Relaxed structures: Fm-3m Cu(111) on R-3m NaTlO2(10-14)

12 cells of Cu(111) on 3 of NaTlO2(10-14), with [10-1] along [3-2-1-1]; the film is strained by +4.0% and −2.6% in the plane and −0.2% along its normal. The learned potential PET-MAD placed the film on the substrate, for up to three pairs of terminations. DFT then relaxed up to 6 Å on each side of the interface, with the rest of the substrate held and the rest of the film rigid, and the same atoms of each slab alone.

The interface (Cu72Na30O60Tl30), relaxed in r2SCAN+rVV10:
192
Lattice="3.3565 6.6583 0 -6.7131 6.6583 0 0 0 48" pbc="T T F"
Na -1.676 4.779 7.082
Na 1.681 4.779 7.082
O -3.349 6.567 7.052
O 0.007 6.567 7.052
Na -1.676 11.437 7.082
O -3.349 13.225 7.052
O -0.007 2.926 7.169
Tl -5.031 8.011 7.163
Tl -1.675 8.011 7.163
Tl 1.682 8.011 7.163
O -3.363 9.585 7.169
O -0.007 9.585 7.169
Tl 0 3.103 9.493
O -1.679 4.68 9.546
O 1.678 4.68 9.546
Na -3.357 6.441 9.511
Na -0.001 6.44 9.511
O -5.035 8.204 9.472
O -1.679 8.204 9.472
O 1.678 8.204 9.472
Tl -3.357 9.761 9.493
Tl 0 9.761 9.493
O -1.679 11.338 9.546
Na -3.357 13.099 9.511
O 0 3.227 11.794
O -3.357 9.886 11.794
O 0 9.886 11.794
Tl -1.678 4.801 11.859
Tl 1.678 4.801 11.859
O -3.357 6.375 11.924
O 0 6.375 11.924
Na -5.035 8.13 11.859
Na -1.678 8.13 11.859
Na 1.678 8.13 11.859
Tl -1.678 11.46 11.859
O -3.357 13.034 11.924
Na 0 3.164 14.223
O -1.678 4.919 14.158
O 1.678 4.919 14.158
Tl -3.357 6.493 14.223
Tl 0 6.493 14.223
Na -3.357 9.823 14.223
Na 0 9.823 14.223
O -1.678 11.578 14.158
Tl -3.357 13.152 14.223
O -5.035 8.068 14.288
O -1.678 8.068 14.288
O 1.678 8.068 14.288
O -3.357 6.612 16.522
O 0 6.612 16.522
O -3.357 13.27 16.522
Na -1.678 4.856 16.587
Na 1.678 4.856 16.587
Tl -5.035 8.185 16.587
Tl -1.678 8.185 16.587
Tl 1.678 8.185 16.587
Na -1.678 11.515 16.587
O 0 3.101 16.651
O -3.357 9.759 16.651
O 0 9.759 16.651
O -5.035 8.303 18.885
O -1.678 8.303 18.885
O 1.678 8.303 18.885
Tl 0 3.219 18.95
O -1.678 4.793 19.015
O 1.678 4.793 19.015
Na -3.357 6.548 18.95
Na 0 6.548 18.95
Tl -3.357 9.878 18.95
Tl 0 9.878 18.95
O -1.678 11.452 19.015
Na -3.357 13.207 18.95
O -3.357 3.337 21.249
O 0 3.337 21.249
O -3.357 9.996 21.249
Tl -1.678 4.911 21.314
Tl 1.678 4.911 21.314
Na -5.035 8.241 21.314
Na -1.678 8.241 21.314
Na 1.678 8.24 21.314
Tl -1.678 11.57 21.314
O -3.357 6.485 21.379
O 0 6.485 21.379
O -3.357 13.144 21.379
O -5.035 5.029 23.613
O -1.678 5.029 23.613
O 1.678 5.029 23.613
Na 0 3.274 23.677
Tl -3.356 6.603 23.677
Tl 0 6.603 23.677
O -5.035 8.177 23.742
O -1.678 8.177 23.742
O 1.678 8.177 23.742
Na -3.357 9.932 23.677
Na 0 9.932 23.677
Tl -3.357 13.262 23.677
Na -1.676 4.87 25.941
Na 1.682 4.873 25.934
O -3.35 6.623 25.927
O -0.003 6.627 25.933
O -3.353 13.272 25.93
Tl -5.034 8.249 26.018
Tl 1.691 8.249 26.01
Tl -1.682 8.258 26.013
Na -1.674 11.536 25.953
O 0.009 3.213 26.271
O -3.354 9.868 26.276
O 0.003 9.865 26.289
O -5.034 8.098 28.183
O -1.692 8.13 28.191
O 1.708 8.122 28.17
Na -0.042 6.476 28.345
Na -3.338 6.487 28.35
Na -3.319 13.121 28.403
Tl 0.018 2.98 28.627
Tl 0.014 9.605 28.605
Tl -3.372 9.652 28.626
O -4.865 5.4 29.66
O -1.729 5.491 29.736
O 1.579 5.871 29.889
Cu -3.32 4.443 30.792
Cu -1.969 2.139 31.05
Cu -0.797 4.296 30.96
Cu 1.72 4.281 30.976
Cu -2.497 10.999 30.956
Cu 0.553 2.138 31.144
Cu 0.254 6.59 31.12
Cu -4.792 6.672 31.051
Cu -2.23 6.707 31.085
Cu -1.083 8.859 31.061
Cu 2.787 6.614 31.155
Cu -3.624 8.82 31.156
Cu -4.54 5.097 33.019
Cu -2.035 5.124 33.03
Cu 0.179 9.612 33.035
Cu -0.685 2.926 33.084
Cu 0.476 5.1 33.082
Cu -5.98 7.325 33.105
Cu -3.472 7.336 33.095
Cu -0.953 7.378 33.091
Cu 1.55 7.365 33.119
Cu -4.875 9.577 33.111
Cu -2.34 9.579 33.09
Cu -3.709 11.74 33.08
Cu -0.503 1.468 35.121
Cu -1.904 3.693 35.111
Cu 0.608 3.677 35.126
Cu -5.802 5.884 35.105
Cu -3.291 5.889 35.092
Cu -0.776 5.908 35.096
Cu 1.746 5.897 35.111
Cu -4.703 8.115 35.124
Cu -2.193 8.123 35.125
Cu 0.327 8.146 35.118
Cu -3.581 10.327 35.128
Cu -1.058 10.337 35.107
Cu -1.728 2.26 37.145
Cu 0.79 2.26 37.145
Cu -3.126 4.479 37.145
Cu -0.609 4.479 37.145
Cu 1.909 4.479 37.145
Cu -4.525 6.699 37.145
Cu -2.007 6.699 37.145
Cu 0.51 6.699 37.145
Cu 3.027 6.699 37.145
Cu -3.406 8.918 37.145
Cu -0.889 8.918 37.145
Cu -2.287 11.137 37.145
Cu -2.95 3.036 39.17
Cu -0.433 3.036 39.17
Cu -4.349 5.255 39.17
Cu -1.831 5.255 39.17
Cu 0.686 5.255 39.17
Cu -5.747 7.475 39.17
Cu -3.23 7.475 39.17
Cu -0.712 7.475 39.17
Cu 1.805 7.475 39.17
Cu -4.628 9.694 39.17
Cu -2.111 9.694 39.17
Cu -3.509 11.914 39.17
Cu -0.258 1.589 41.186
Cu -1.656 3.809 41.186
Cu 0.861 3.809 41.186
Cu -5.572 6.028 41.186
Cu -3.055 6.028 41.186
Cu -0.537 6.028 41.186
Cu 1.98 6.028 41.186
Cu -4.454 8.248 41.186
Cu -1.936 8.248 41.186
Cu 0.581 8.248 41.186
Cu -3.335 10.467 41.186
Cu -0.817 10.467 41.186

The strained slab of Fm-3m Cu(111) alone (Cu72), relaxed in r2SCAN+rVV10:
72
Lattice="3.3565 6.6583 0 -6.7131 6.6583 0 0 0 24" pbc="T T F"
Cu 0.591 1.887 6.95
Cu -3.325 4.106 6.95
Cu -0.807 4.106 6.95
Cu 1.71 4.106 6.95
Cu -4.723 6.326 6.95
Cu -2.206 6.326 6.95
Cu 0.312 6.326 6.95
Cu 2.829 6.326 6.95
Cu -3.604 8.545 6.95
Cu -1.087 8.545 6.95
Cu 1.431 8.545 6.95
Cu -2.485 10.764 6.95
Cu -0.636 2.66 8.964
Cu -4.552 4.879 8.964
Cu -2.034 4.88 8.964
Cu 0.483 4.879 8.964
Cu -5.95 7.099 8.964
Cu -3.433 7.099 8.964
Cu -0.915 7.099 8.964
Cu 1.602 7.099 8.964
Cu -4.832 9.318 8.964
Cu -2.314 9.318 8.964
Cu 0.203 9.318 8.964
Cu -3.713 11.538 8.964
Cu -0.46 1.216 10.987
Cu -1.859 3.435 10.987
Cu 0.659 3.435 10.987
Cu -3.257 5.655 10.987
Cu -0.74 5.655 10.987
Cu 1.778 5.655 10.987
Cu -4.656 7.874 10.987
Cu -2.138 7.874 10.987
Cu 0.379 7.874 10.987
Cu -3.537 10.094 10.987
Cu -1.019 10.094 10.987
Cu -2.418 12.313 10.987
Cu -1.686 1.993 13.009
Cu 0.832 1.993 13.009
Cu -3.084 4.213 13.009
Cu -0.567 4.213 13.009
Cu 1.951 4.213 13.009
Cu -4.483 6.432 13.009
Cu -1.965 6.432 13.009
Cu 0.552 6.432 13.009
Cu 3.07 6.432 13.009
Cu -3.364 8.652 13.009
Cu -0.846 8.652 13.009
Cu -2.245 10.871 13.009
Cu -0.39 2.77 15.035
Cu -4.306 4.989 15.035
Cu -1.789 4.989 15.035
Cu 0.729 4.989 15.035
Cu -5.705 7.209 15.035
Cu -3.188 7.209 15.035
Cu -0.67 7.209 15.035
Cu 1.847 7.209 15.035
Cu -4.586 9.428 15.035
Cu -2.069 9.428 15.035
Cu 0.449 9.428 15.035
Cu -3.467 11.647 15.035
Cu -0.216 1.323 17.05
Cu -1.614 3.543 17.05
Cu 0.903 3.543 17.05
Cu -5.53 5.762 17.05
Cu -3.013 5.762 17.05
Cu -0.495 5.762 17.05
Cu 2.022 5.762 17.05
Cu -4.411 7.981 17.05
Cu -1.894 7.981 17.05
Cu 0.624 7.981 17.05
Cu -3.293 10.201 17.05
Cu -0.775 10.201 17.05
